Relaxed structures: P-6m2 GaSe(0001) on Cm ScAl3N4(010) [wurtzite (11-20)]

9 cells of GaSe(0001) on 2 of ScAl3N4(010), with [11-20] along [001]; the film is strained by +3.5% and −0.9% in the plane and −0.8% along its normal. The learned potential PET-MAD placed the film on the substrate, for up to three pairs of terminations. DFT then relaxed up to 6 Å on each side of the interface, with the rest of the substrate held and the rest of the film rigid, and the same atoms of each slab alone.

The interface (72 Al, 72 Ga, 96 N, 24 Sc and 72 Se atoms), relaxed in r2SCAN+rVV10:
336
Lattice="-11.1839 0 0 -5.5923 -10.1111 0 0 0 64" pbc="T T F"
Sc -8.468 -5.122 7.285
Sc -2.876 -5.122 7.285
N -6.631 -0.705 7.366
N -1.039 -0.705 7.366
N -12.135 -5.64 7.569
N -6.543 -5.64 7.569
N -8.405 -3.184 7.646
N -2.813 -3.184 7.646
Al -13.763 -9.981 7.736
Al -8.171 -9.981 7.736
N -13.919 -8.177 7.652
N -8.327 -8.177 7.652
Al -12.369 -2.451 7.77
Al -6.777 -2.451 7.77
Al -12.293 -7.402 7.863
Al -6.701 -7.402 7.863
N -9.457 -5.697 8.98
N -3.865 -5.697 8.98
Sc -11.158 -0.051 8.961
Sc -5.566 -0.051 8.961
Al -14.947 -7.564 9.106
Al -9.355 -7.564 9.106
Al -11.202 -5.015 9.059
Al -5.61 -5.015 9.059
N -11.183 -3.051 9.114
N -5.591 -3.051 9.114
Al -9.316 -2.51 9.102
Al -3.724 -2.51 9.102
N -9.179 -0.597 9.1
N -3.587 -0.597 9.1
N -11.178 -8.078 9.157
N -5.586 -8.078 9.157
Sc -8.412 -5.071 10.638
Sc -2.82 -5.071 10.638
N -6.603 -0.631 10.638
N -1.012 -0.631 10.638
Al -13.936 -10.076 10.706
Al -8.344 -10.076 10.706
N -13.956 -8.103 10.711
N -8.364 -8.103 10.711
Al -12.09 -7.496 10.748
Al -6.498 -7.496 10.748
N -12.001 -5.588 10.703
N -6.409 -5.588 10.703
N -8.4 -2.994 10.726
N -2.808 -2.994 10.726
Al -12.14 -2.508 10.731
Al -6.548 -2.508 10.731
N -11.182 -8.033 12.292
N -5.59 -8.033 12.292
Al -14.914 -7.567 12.292
Al -9.322 -7.567 12.292
N -9.426 -5.697 12.292
N -3.834 -5.697 12.292
Al -11.147 -5.003 12.292
Al -5.555 -5.003 12.292
N -11.145 -3.044 12.292
N -5.553 -3.044 12.292
Al -9.278 -2.43 12.292
Al -3.686 -2.43 12.292
N -9.187 -0.528 12.292
N -3.595 -0.528 12.292
Sc -11.183 -0.002 12.292
Sc -5.591 -0.002 12.292
Al -13.943 -10.059 13.893
Al -8.351 -10.059 13.893
N -13.941 -8.099 13.893
N -8.349 -8.099 13.893
Al -12.074 -7.486 13.893
Al -6.482 -7.486 13.893
N -11.983 -5.584 13.893
N -6.391 -5.584 13.893
Sc -13.979 -5.057 13.893
Sc -8.387 -5.057 13.893
N -8.386 -2.977 13.893
N -2.794 -2.977 13.893
Al -12.117 -2.511 13.893
Al -6.525 -2.511 13.893
N -6.63 -0.641 13.893
N -1.038 -0.641 13.893
N -11.182 -8.033 15.493
N -5.59 -8.033 15.493
Al -14.914 -7.567 15.493
Al -9.322 -7.567 15.493
N -9.426 -5.697 15.493
N -3.834 -5.697 15.493
Al -11.147 -5.003 15.493
Al -5.555 -5.003 15.493
N -11.145 -3.044 15.493
N -5.553 -3.044 15.493
Al -9.278 -2.43 15.493
Al -3.686 -2.43 15.493
N -9.187 -0.528 15.493
N -3.595 -0.528 15.493
Sc -11.183 -0.002 15.493
Sc -5.591 -0.002 15.493
Al -13.943 -10.059 17.094
Al -8.351 -10.059 17.094
N -13.941 -8.099 17.094
N -8.349 -8.099 17.094
Al -12.074 -7.486 17.094
Al -6.482 -7.486 17.094
N -11.983 -5.584 17.094
N -6.391 -5.584 17.094
Sc -13.979 -5.057 17.094
Sc -8.387 -5.057 17.094
N -8.386 -2.977 17.094
N -2.794 -2.977 17.094
Al -12.117 -2.511 17.094
Al -6.525 -2.511 17.094
N -6.63 -0.641 17.094
N -1.038 -0.641 17.094
N -11.182 -8.033 18.695
N -5.59 -8.033 18.695
Al -14.914 -7.567 18.695
Al -9.322 -7.567 18.695
N -9.426 -5.697 18.695
N -3.834 -5.697 18.695
Al -11.147 -5.003 18.695
Al -5.555 -5.003 18.695
N -11.145 -3.044 18.695
N -5.553 -3.044 18.695
Al -9.278 -2.43 18.695
Al -3.686 -2.43 18.695
N -9.187 -0.528 18.695
N -3.595 -0.528 18.695
Sc -11.183 -0.002 18.695
Sc -5.591 -0.002 18.695
Al -13.939 -10.059 20.296
Al -8.35 -10.059 20.297
N -13.95 -8.092 20.288
N -8.36 -8.091 20.289
Al -12.081 -7.503 20.283
Al -6.489 -7.5 20.28
N -11.989 -5.595 20.291
N -6.396 -5.592 20.292
Sc -13.985 -5.08 20.326
Sc -8.393 -5.08 20.324
N -8.377 -3.002 20.263
N -2.787 -3.002 20.265
Al -12.121 -2.497 20.279
Al -6.529 -2.499 20.281
N -6.61 -0.623 20.332
N -1.019 -0.621 20.332
Al -3.702 -2.452 21.82
Al -9.288 -2.45 21.818
N -11.207 -8.065 21.86
N -5.611 -8.059 21.854
Al -14.947 -7.571 21.857
Al -9.361 -7.569 21.857
Al -11.155 -5.017 21.881
Al -5.561 -5.013 21.883
N -11.161 -3.047 21.861
N -5.574 -3.043 21.87
N -9.189 -0.548 21.87
N -3.611 -0.549 21.869
N -9.417 -5.689 21.969
N -3.824 -5.692 21.971
Sc -11.191 -0.026 21.999
Sc -5.612 -0.032 22.006
N -2.8 -3.059 23.411
N -8.392 -3.042 23.421
Al -14.004 -10.077 23.526
Al -8.412 -10.069 23.509
N -13.987 -8.117 23.471
N -8.397 -8.11 23.463
Al -12.117 -7.58 23.484
Al -6.538 -7.569 23.465
N -11.995 -5.669 23.485
N -6.402 -5.658 23.485
Al -12.172 -2.517 23.463
Al -6.569 -2.511 23.491
Sc -13.966 -5.132 23.647
Sc -8.373 -5.112 23.639
N -6.681 -0.655 23.647
N -1.1 -0.66 23.606
Al -3.906 -2.356 24.704
Al -9.538 -2.345 24.684
Al -15.191 -7.543 24.807
Al -9.565 -7.52 24.824
N -11.191 -8.253 24.932
N -5.643 -8.257 24.917
Al -10.994 -4.936 24.855
Al -5.4 -4.943 24.863
N -11.151 -3.139 24.912
N -5.525 -3.141 24.928
N -9.421 -0.582 24.956
N -3.76 -0.592 24.975
N -9.45 -5.763 25.25
N -3.867 -5.796 25.26
Sc -5.663 -0.071 25.347
Sc -0.157 -0.077 25.325
Se -8.704 -7.369 28.094
Se -12.449 -7.341 28.113
Se -6.854 -4.007 28.119
Se -3.104 -3.958 28.087
Se -4.961 -7.354 28.16
Se -10.559 -3.992 28.16
Se -8.683 -0.607 28.186
Se -5.022 -0.598 28.223
Se -1.22 -0.602 28.152
Ga -16.133 -9.546 29.313
Ga -12.469 -9.518 29.334
Ga -8.695 -9.528 29.261
Ga -14.289 -6.18 29.259
Ga -10.57 -6.222 29.255
Ga -6.846 -6.22 29.267
Ga -12.433 -2.866 29.269
Ga -4.982 -2.889 29.26
Ga -8.693 -2.849 29.297
Ga -16.159 -9.571 31.732
Ga -12.433 -9.557 31.744
Ga -8.7 -9.575 31.708
Ga -14.293 -6.192 31.698
Ga -10.565 -6.211 31.698
Ga -6.844 -6.206 31.706
Ga -12.433 -2.826 31.708
Ga -8.701 -2.835 31.722
Ga -4.976 -2.836 31.704
Se -12.431 -7.349 32.846
Se -8.703 -7.349 32.846
Se -4.975 -7.349 32.846
Se -10.567 -3.979 32.846
Se -6.839 -3.979 32.846
Se -3.111 -3.979 32.846
Se -8.703 -0.608 32.846
Se -4.975 -0.608 32.846
Se -1.247 -0.608 32.846
Se -16.158 -9.572 36.09
Se -12.43 -9.572 36.09
Se -8.702 -9.572 36.09
Se -14.294 -6.202 36.09
Se -10.566 -6.202 36.09
Se -6.838 -6.202 36.09
Se -12.43 -2.831 36.09
Se -8.702 -2.831 36.09
Se -4.974 -2.831 36.09
Ga -14.295 -8.424 37.224
Ga -10.567 -8.424 37.224
Ga -6.839 -8.424 37.224
Ga -12.431 -5.054 37.224
Ga -8.703 -5.054 37.224
Ga -4.975 -5.054 37.224
Ga -10.567 -1.684 37.224
Ga -6.839 -1.684 37.224
Ga -3.111 -1.684 37.224
Ga -14.292 -8.429 39.656
Ga -10.565 -8.429 39.656
Ga -6.837 -8.429 39.656
Ga -12.428 -5.059 39.656
Ga -8.7 -5.059 39.656
Ga -4.972 -5.059 39.656
Ga -10.564 -1.688 39.656
Ga -6.836 -1.688 39.656
Ga -3.108 -1.688 39.656
Se -16.157 -9.576 40.792
Se -12.429 -9.576 40.792
Se -8.701 -9.576 40.792
Se -14.293 -6.205 40.792
Se -10.565 -6.205 40.792
Se -6.837 -6.205 40.792
Se -12.429 -2.835 40.792
Se -8.701 -2.835 40.792
Se -4.973 -2.835 40.792
Se -12.432 -7.342 44.039
Se -8.704 -7.342 44.039
Se -4.976 -7.342 44.039
Se -10.568 -3.971 44.039
Se -6.84 -3.971 44.039
Se -3.112 -3.971 44.039
Se -8.704 -0.601 44.039
Se -4.976 -0.601 44.039
Se -1.248 -0.601 44.039
Ga -16.161 -9.564 45.174
Ga -12.433 -9.564 45.174
Ga -8.705 -9.564 45.174
Ga -14.297 -6.193 45.174
Ga -10.569 -6.193 45.174
Ga -6.841 -6.193 45.174
Ga -12.433 -2.823 45.174
Ga -8.705 -2.823 45.174
Ga -4.977 -2.823 45.174
Ga -16.158 -9.571 47.606
Ga -12.43 -9.571 47.606
Ga -8.702 -9.571 47.606
Ga -14.294 -6.201 47.606
Ga -10.566 -6.201 47.606
Ga -6.838 -6.201 47.606
Ga -12.43 -2.83 47.606
Ga -8.702 -2.83 47.606
Ga -4.974 -2.83 47.606
Se -12.431 -7.349 48.742
Se -8.703 -7.349 48.742
Se -4.975 -7.349 48.742
Se -10.567 -3.979 48.742
Se -6.839 -3.979 48.742
Se -3.111 -3.979 48.742
Se -8.703 -0.608 48.742
Se -4.975 -0.608 48.742
Se -1.247 -0.608 48.742
Se -16.158 -9.572 51.986
Se -12.43 -9.572 51.986
Se -8.702 -9.572 51.986
Se -14.294 -6.202 51.986
Se -10.566 -6.202 51.986
Se -6.838 -6.202 51.986
Se -12.43 -2.831 51.986
Se -8.702 -2.831 51.986
Se -4.974 -2.831 51.986
Ga -14.294 -8.424 53.123
Ga -10.566 -8.424 53.123
Ga -6.838 -8.424 53.123
Ga -12.43 -5.053 53.123
Ga -8.702 -5.053 53.123
Ga -4.974 -5.053 53.123
Ga -10.566 -1.683 53.123
Ga -6.838 -1.683 53.123
Ga -3.11 -1.683 53.123
Ga -14.293 -8.424 55.565
Ga -10.565 -8.424 55.565
Ga -6.837 -8.424 55.565
Ga -12.429 -5.054 55.565
Ga -8.701 -5.054 55.565
Ga -4.973 -5.054 55.565
Ga -10.565 -1.683 55.565
Ga -6.837 -1.683 55.565
Ga -3.109 -1.683 55.565
Se -16.157 -9.571 56.703
Se -12.428 -9.571 56.703
Se -8.7 -9.571 56.703
Se -14.292 -6.2 56.703
Se -10.564 -6.2 56.703
Se -6.836 -6.2 56.703
Se -12.428 -2.83 56.703
Se -8.7 -2.83 56.703
Se -4.972 -2.83 56.703

The strained slab of P-6m2 GaSe(0001) alone (72 Ga and 72 Se atoms), relaxed in r2SCAN+rVV10:
144
Lattice="-11.1839 0 0 -5.5923 -10.1111 0 0 0 43.2" pbc="T T F"
Se -12.429 -7.345 7.312
Se -8.701 -7.345 7.312
Se -4.973 -7.345 7.312
Se -10.565 -3.975 7.312
Se -6.837 -3.975 7.312
Se -3.109 -3.975 7.312
Se -8.701 -0.604 7.312
Se -4.973 -0.604 7.312
Se -1.245 -0.604 7.312
Ga -16.158 -9.569 8.451
Ga -12.43 -9.569 8.451
Ga -8.702 -9.569 8.451
Ga -14.294 -6.198 8.451
Ga -10.566 -6.198 8.451
Ga -6.838 -6.198 8.451
Ga -12.43 -2.828 8.451
Ga -8.702 -2.828 8.451
Ga -4.974 -2.828 8.451
Ga -16.159 -9.566 10.892
Ga -12.431 -9.566 10.892
Ga -8.703 -9.566 10.892
Ga -14.295 -6.196 10.892
Ga -10.567 -6.196 10.892
Ga -6.839 -6.196 10.892
Ga -12.431 -2.825 10.892
Ga -8.703 -2.825 10.892
Ga -4.975 -2.825 10.892
Se -12.431 -7.344 12.03
Se -8.703 -7.344 12.03
Se -4.975 -7.344 12.03
Se -10.566 -3.973 12.03
Se -6.838 -3.973 12.03
Se -3.111 -3.973 12.03
Se -8.702 -0.603 12.03
Se -4.974 -0.603 12.03
Se -1.246 -0.603 12.03
Se -16.158 -9.566 15.274
Se -12.43 -9.566 15.274
Se -8.702 -9.566 15.274
Se -14.294 -6.196 15.274
Se -10.566 -6.196 15.274
Se -6.838 -6.196 15.274
Se -12.43 -2.826 15.274
Se -8.702 -2.826 15.274
Se -4.974 -2.826 15.274
Ga -14.295 -8.419 16.409
Ga -10.567 -8.419 16.409
Ga -6.839 -8.419 16.409
Ga -12.431 -5.048 16.409
Ga -8.703 -5.048 16.409
Ga -4.975 -5.048 16.409
Ga -10.567 -1.678 16.409
Ga -6.839 -1.678 16.409
Ga -3.111 -1.678 16.409
Ga -14.292 -8.424 18.84
Ga -10.564 -8.424 18.84
Ga -6.836 -8.424 18.84
Ga -12.428 -5.053 18.84
Ga -8.7 -5.053 18.84
Ga -4.972 -5.053 18.84
Ga -10.564 -1.683 18.84
Ga -6.836 -1.683 18.84
Ga -3.108 -1.683 18.84
Se -16.157 -9.57 19.976
Se -12.429 -9.57 19.976
Se -8.701 -9.57 19.976
Se -14.293 -6.2 19.976
Se -10.565 -6.2 19.976
Se -6.837 -6.2 19.976
Se -12.428 -2.829 19.976
Se -8.7 -2.829 19.976
Se -4.973 -2.829 19.976
Se -12.432 -7.336 23.223
Se -8.704 -7.336 23.223
Se -4.976 -7.336 23.223
Se -10.568 -3.966 23.223
Se -6.84 -3.966 23.223
Se -3.112 -3.966 23.223
Se -8.704 -0.596 23.223
Se -4.976 -0.596 23.223
Se -1.248 -0.596 23.223
Ga -16.161 -9.558 24.359
Ga -12.433 -9.558 24.359
Ga -8.705 -9.558 24.359
Ga -14.297 -6.188 24.359
Ga -10.569 -6.188 24.359
Ga -6.841 -6.188 24.359
Ga -12.433 -2.817 24.359
Ga -8.705 -2.817 24.359
Ga -4.977 -2.817 24.359
Ga -16.158 -9.565 26.791
Ga -12.43 -9.565 26.791
Ga -8.702 -9.565 26.791
Ga -14.294 -6.195 26.791
Ga -10.566 -6.195 26.791
Ga -6.838 -6.195 26.791
Ga -12.43 -2.825 26.791
Ga -8.702 -2.825 26.791
Ga -4.974 -2.825 26.791
Se -12.431 -7.344 27.927
Se -8.703 -7.344 27.927
Se -4.975 -7.344 27.927
Se -10.566 -3.973 27.927
Se -6.838 -3.973 27.927
Se -3.111 -3.973 27.927
Se -8.702 -0.603 27.927
Se -4.974 -0.603 27.927
Se -1.246 -0.603 27.927
Se -16.158 -9.566 31.171
Se -12.43 -9.566 31.171
Se -8.702 -9.566 31.171
Se -14.294 -6.196 31.171
Se -10.566 -6.196 31.171
Se -6.838 -6.196 31.171
Se -12.43 -2.826 31.171
Se -8.702 -2.826 31.171
Se -4.974 -2.826 31.171
Ga -14.294 -8.418 32.308
Ga -10.566 -8.418 32.308
Ga -6.838 -8.418 32.308
Ga -12.43 -5.048 32.308
Ga -8.702 -5.048 32.308
Ga -4.974 -5.048 32.308
Ga -10.566 -1.677 32.308
Ga -6.838 -1.677 32.308
Ga -3.11 -1.677 32.308
Ga -14.293 -8.419 34.749
Ga -10.565 -8.419 34.749
Ga -6.837 -8.419 34.749
Ga -12.429 -5.048 34.749
Ga -8.701 -5.048 34.749
Ga -4.973 -5.048 34.749
Ga -10.565 -1.678 34.749
Ga -6.837 -1.678 34.749
Ga -3.109 -1.678 34.749
Se -16.156 -9.565 35.888
Se -12.428 -9.565 35.888
Se -8.7 -9.565 35.888
Se -14.292 -6.195 35.888
Se -10.564 -6.195 35.888
Se -6.836 -6.195 35.888
Se -12.428 -2.824 35.888
Se -8.7 -2.824 35.888
Se -4.972 -2.824 35.888

The interface (72 Al, 72 Ga, 96 N, 24 Sc and 72 Se atoms), relaxed in r2SCAN+rVV10:
336
Lattice="-11.1839 0 0 -5.5923 -10.1111 0 0 0 64" pbc="T T F"
Sc -8.468 -5.122 7.292
Sc -2.876 -5.122 7.292
N -6.631 -0.705 7.373
N -1.039 -0.705 7.373
N -12.135 -5.64 7.576
N -6.543 -5.64 7.576
Al -13.763 -9.981 7.742
Al -8.171 -9.981 7.742
N -13.919 -8.177 7.658
N -8.327 -8.177 7.658
N -8.405 -3.184 7.653
N -2.813 -3.184 7.653
Al -12.369 -2.451 7.777
Al -6.777 -2.451 7.777
Al -12.293 -7.402 7.869
Al -6.701 -7.402 7.869
N -9.457 -5.697 8.987
N -3.865 -5.697 8.987
Sc -11.158 -0.051 8.968
Sc -5.566 -0.051 8.968
Al -14.947 -7.564 9.113
Al -9.355 -7.564 9.113
Al -11.202 -5.015 9.065
Al -5.61 -5.015 9.065
N -11.183 -3.051 9.12
N -5.591 -3.051 9.12
Al -9.316 -2.51 9.108
Al -3.724 -2.51 9.108
N -9.179 -0.597 9.106
N -3.587 -0.597 9.106
N -11.178 -8.078 9.164
N -5.586 -8.078 9.164
Sc -8.412 -5.071 10.644
Sc -2.82 -5.071 10.644
N -6.603 -0.631 10.645
N -1.012 -0.631 10.645
Al -13.936 -10.076 10.713
Al -8.344 -10.076 10.713
N -13.956 -8.103 10.717
N -8.364 -8.103 10.717
N -12.001 -5.588 10.71
N -6.409 -5.588 10.71
N -8.4 -2.994 10.732
N -2.808 -2.994 10.732
Al -12.14 -2.508 10.738
Al -6.548 -2.508 10.738
Al -12.09 -7.496 10.754
Al -6.498 -7.496 10.754
N -11.182 -8.033 12.298
N -5.59 -8.033 12.298
Al -14.914 -7.567 12.298
Al -9.322 -7.567 12.298
N -9.426 -5.697 12.298
N -3.834 -5.697 12.298
Al -11.147 -5.003 12.298
Al -5.555 -5.003 12.298
N -11.145 -3.044 12.298
N -5.553 -3.044 12.298
Al -9.278 -2.43 12.298
Al -3.686 -2.43 12.298
N -9.187 -0.528 12.298
N -3.595 -0.528 12.298
Sc -11.183 -0.002 12.298
Sc -5.591 -0.002 12.298
Al -13.943 -10.059 13.899
Al -8.351 -10.059 13.899
N -13.941 -8.099 13.899
N -8.349 -8.099 13.899
Al -12.074 -7.486 13.899
Al -6.482 -7.486 13.899
N -11.983 -5.584 13.899
N -6.391 -5.584 13.899
Sc -13.979 -5.057 13.899
Sc -8.387 -5.057 13.899
N -8.386 -2.977 13.899
N -2.794 -2.977 13.899
Al -12.117 -2.511 13.899
Al -6.525 -2.511 13.899
N -6.63 -0.641 13.899
N -1.038 -0.641 13.899
N -11.182 -8.033 15.5
N -5.59 -8.033 15.5
Al -14.914 -7.567 15.5
Al -9.322 -7.567 15.5
N -9.426 -5.697 15.5
N -3.834 -5.697 15.5
Al -11.147 -5.003 15.5
Al -5.555 -5.003 15.5
N -11.145 -3.044 15.5
N -5.553 -3.044 15.5
Al -9.278 -2.43 15.5
Al -3.686 -2.43 15.5
N -9.187 -0.528 15.5
N -3.595 -0.528 15.5
Sc -11.183 -0.002 15.5
Sc -5.591 -0.002 15.5
Al -13.943 -10.059 17.101
Al -8.351 -10.059 17.101
N -13.941 -8.099 17.101
N -8.349 -8.099 17.101
Al -12.074 -7.486 17.101
Al -6.482 -7.486 17.101
N -11.983 -5.584 17.101
N -6.391 -5.584 17.101
Sc -13.979 -5.057 17.101
Sc -8.387 -5.057 17.101
N -8.386 -2.977 17.101
N -2.794 -2.977 17.101
Al -12.117 -2.511 17.101
Al -6.525 -2.511 17.101
N -6.63 -0.641 17.101
N -1.038 -0.641 17.101
N -11.182 -8.033 18.701
N -5.59 -8.033 18.701
Al -14.914 -7.567 18.701
Al -9.322 -7.567 18.701
N -9.426 -5.697 18.701
N -3.834 -5.697 18.701
Al -11.147 -5.003 18.701
Al -5.555 -5.003 18.701
N -11.145 -3.044 18.701
N -5.553 -3.044 18.701
Al -9.278 -2.43 18.701
Al -3.686 -2.43 18.701
N -9.187 -0.528 18.701
N -3.595 -0.528 18.701
Sc -11.183 -0.002 18.701
Sc -5.591 -0.002 18.701
Al -13.942 -10.06 20.304
Al -8.347 -10.059 20.301
N -13.953 -8.091 20.296
N -8.358 -8.092 20.294
Al -12.082 -7.501 20.286
Al -6.49 -7.503 20.289
N -11.989 -5.593 20.298
N -6.397 -5.595 20.298
Sc -13.986 -5.081 20.331
Sc -8.393 -5.08 20.332
N -8.379 -3.002 20.271
N -2.785 -3.003 20.269
Al -12.121 -2.499 20.288
Al -6.529 -2.498 20.286
N -6.611 -0.622 20.339
N -1.018 -0.624 20.338
Al -9.294 -2.455 21.828
Al -3.697 -2.451 21.822
N -11.204 -8.061 21.858
N -5.616 -8.065 21.866
Al -14.955 -7.57 21.865
Al -9.357 -7.572 21.861
Al -11.154 -5.015 21.889
Al -5.564 -5.018 21.889
N -11.166 -3.045 21.876
N -5.57 -3.048 21.868
N -9.203 -0.551 21.876
N -3.599 -0.549 21.873
N -9.417 -5.693 21.978
N -3.827 -5.69 21.976
Sc -5.6 -0.027 22.007
Sc -0.02 -0.033 22.012
N -8.394 -3.064 23.421
N -2.8 -3.044 23.425
Al -14.007 -10.072 23.517
Al -8.411 -10.077 23.526
N -13.992 -8.113 23.47
N -8.395 -8.118 23.474
Al -12.133 -7.573 23.468
Al -6.526 -7.579 23.49
N -11.997 -5.662 23.489
N -6.403 -5.667 23.496
Al -12.162 -2.515 23.495
Al -6.581 -2.521 23.471
Sc -13.966 -5.115 23.645
N -6.696 -0.665 23.613
Sc -8.378 -5.137 23.657
N -1.09 -0.659 23.65
Al -9.503 -2.358 24.71
Al -3.943 -2.343 24.687
Al -9.602 -7.553 24.81
Al -15.157 -7.524 24.836
N -11.238 -8.267 24.915
N -5.602 -8.253 24.939
Al -10.996 -4.951 24.87
Al -5.4 -4.936 24.866
N -11.12 -3.149 24.935
N -5.554 -3.137 24.921
N -9.358 -0.594 24.982
N -3.829 -0.579 24.954
N -9.466 -5.808 25.267
N -3.856 -5.766 25.258
Sc -5.751 -0.084 25.33
Sc -0.078 -0.073 25.35
Se -14.428 -7.502 28.085
Se -6.995 -7.48 28.104
Se -12.578 -4.138 28.102
Se -8.828 -4.089 28.086
Se -6.942 -0.731 28.134
Se -10.687 -7.485 28.157
Se -5.111 -4.132 28.152
Se -10.745 -0.728 28.214
Se -3.233 -0.746 28.185
Ga -14.415 -9.664 29.25
Ga -5.115 -6.36 29.246
Ga -10.681 -9.682 29.311
Ga -7.013 -9.654 29.325
Ga -12.572 -6.347 29.255
Ga -8.83 -6.312 29.254
Ga -10.709 -3.023 29.251
Ga -6.976 -2.993 29.264
Ga -3.239 -2.989 29.285
Ga -14.426 -9.711 31.698
Ga -10.704 -9.706 31.727
Ga -6.977 -9.695 31.735
Ga -12.572 -6.341 31.696
Ga -8.835 -6.328 31.692
Ga -5.108 -6.349 31.69
Ga -10.704 -2.971 31.695
Ga -6.975 -2.961 31.701
Ga -3.245 -2.974 31.711
Se -14.43 -7.485 32.837
Se -10.702 -7.485 32.837
Se -6.974 -7.485 32.837
Se -12.566 -4.115 32.837
Se -8.838 -4.115 32.837
Se -5.11 -4.115 32.837
Se -10.702 -0.744 32.837
Se -6.974 -0.744 32.837
Se -3.246 -0.744 32.837
Se -12.57 -8.622 36.084
Se -8.842 -8.622 36.084
Se -5.114 -8.622 36.084
Se -10.706 -5.251 36.084
Se -6.978 -5.251 36.084
Se -3.25 -5.251 36.084
Se -8.842 -1.881 36.084
Se -5.114 -1.881 36.084
Se -1.386 -1.881 36.084
Ga -14.434 -7.473 37.219
Ga -10.707 -7.473 37.219
Ga -6.979 -7.473 37.219
Ga -12.57 -4.103 37.219
Ga -8.842 -4.103 37.219
Ga -5.114 -4.103 37.219
Ga -10.706 -0.733 37.219
Ga -6.978 -0.733 37.219
Ga -3.25 -0.733 37.219
Ga -14.432 -7.48 39.651
Ga -10.704 -7.48 39.651
Ga -6.976 -7.48 39.651
Ga -12.568 -4.11 39.651
Ga -8.84 -4.11 39.651
Ga -5.112 -4.11 39.651
Ga -10.704 -0.74 39.651
Ga -6.976 -0.74 39.651
Ga -3.248 -0.74 39.651
Se -12.568 -8.629 40.787
Se -8.84 -8.629 40.787
Se -5.112 -8.629 40.787
Se -10.704 -5.259 40.787
Se -6.976 -5.259 40.787
Se -3.248 -5.259 40.787
Se -8.84 -1.888 40.787
Se -5.112 -1.888 40.787
Se -1.384 -1.888 40.787
Se -14.431 -7.481 44.031
Se -10.704 -7.481 44.031
Se -6.975 -7.481 44.031
Se -12.567 -4.111 44.031
Se -8.839 -4.111 44.031
Se -5.111 -4.111 44.031
Se -10.703 -0.741 44.031
Se -6.975 -0.741 44.031
Se -3.247 -0.741 44.031
Ga -14.433 -9.704 45.166
Ga -10.705 -9.704 45.166
Ga -6.977 -9.704 45.166
Ga -12.569 -6.334 45.166
Ga -8.841 -6.334 45.166
Ga -5.112 -6.334 45.166
Ga -10.704 -2.964 45.166
Ga -6.976 -2.964 45.166
Ga -3.248 -2.964 45.166
Ga -14.43 -9.709 47.597
Ga -10.702 -9.709 47.597
Ga -6.974 -9.709 47.597
Ga -12.566 -6.339 47.597
Ga -8.838 -6.339 47.597
Ga -5.11 -6.339 47.597
Ga -10.702 -2.968 47.597
Ga -6.974 -2.968 47.597
Ga -3.246 -2.968 47.597
Se -14.43 -7.485 48.733
Se -10.702 -7.485 48.733
Se -6.974 -7.485 48.733
Se -12.566 -4.115 48.733
Se -8.838 -4.115 48.733
Se -5.11 -4.115 48.733
Se -10.702 -0.744 48.733
Se -6.974 -0.744 48.733
Se -3.246 -0.744 48.733
Se -12.57 -8.622 51.981
Se -8.842 -8.622 51.981
Se -5.114 -8.622 51.981
Se -10.706 -5.251 51.981
Se -6.978 -5.251 51.981
Se -3.25 -5.251 51.981
Se -8.842 -1.881 51.981
Se -5.114 -1.881 51.981
Se -1.386 -1.881 51.981
Ga -14.434 -7.473 53.118
Ga -10.706 -7.473 53.118
Ga -6.978 -7.473 53.118
Ga -12.57 -4.103 53.118
Ga -8.842 -4.103 53.118
Ga -5.114 -4.103 53.118
Ga -10.706 -0.732 53.118
Ga -6.978 -0.732 53.118
Ga -3.25 -0.732 53.118
Ga -14.433 -7.475 55.559
Ga -10.705 -7.475 55.559
Ga -6.977 -7.475 55.559
Ga -12.569 -4.105 55.559
Ga -8.841 -4.105 55.559
Ga -5.113 -4.105 55.559
Ga -10.705 -0.734 55.559
Ga -6.977 -0.734 55.559
Ga -3.249 -0.734 55.559
Se -12.569 -8.621 56.699
Se -8.841 -8.621 56.699
Se -5.113 -8.621 56.699
Se -10.705 -5.251 56.699
Se -6.977 -5.251 56.699
Se -3.249 -5.251 56.699
Se -8.841 -1.881 56.699
Se -5.112 -1.881 56.699
Se -1.385 -1.881 56.699
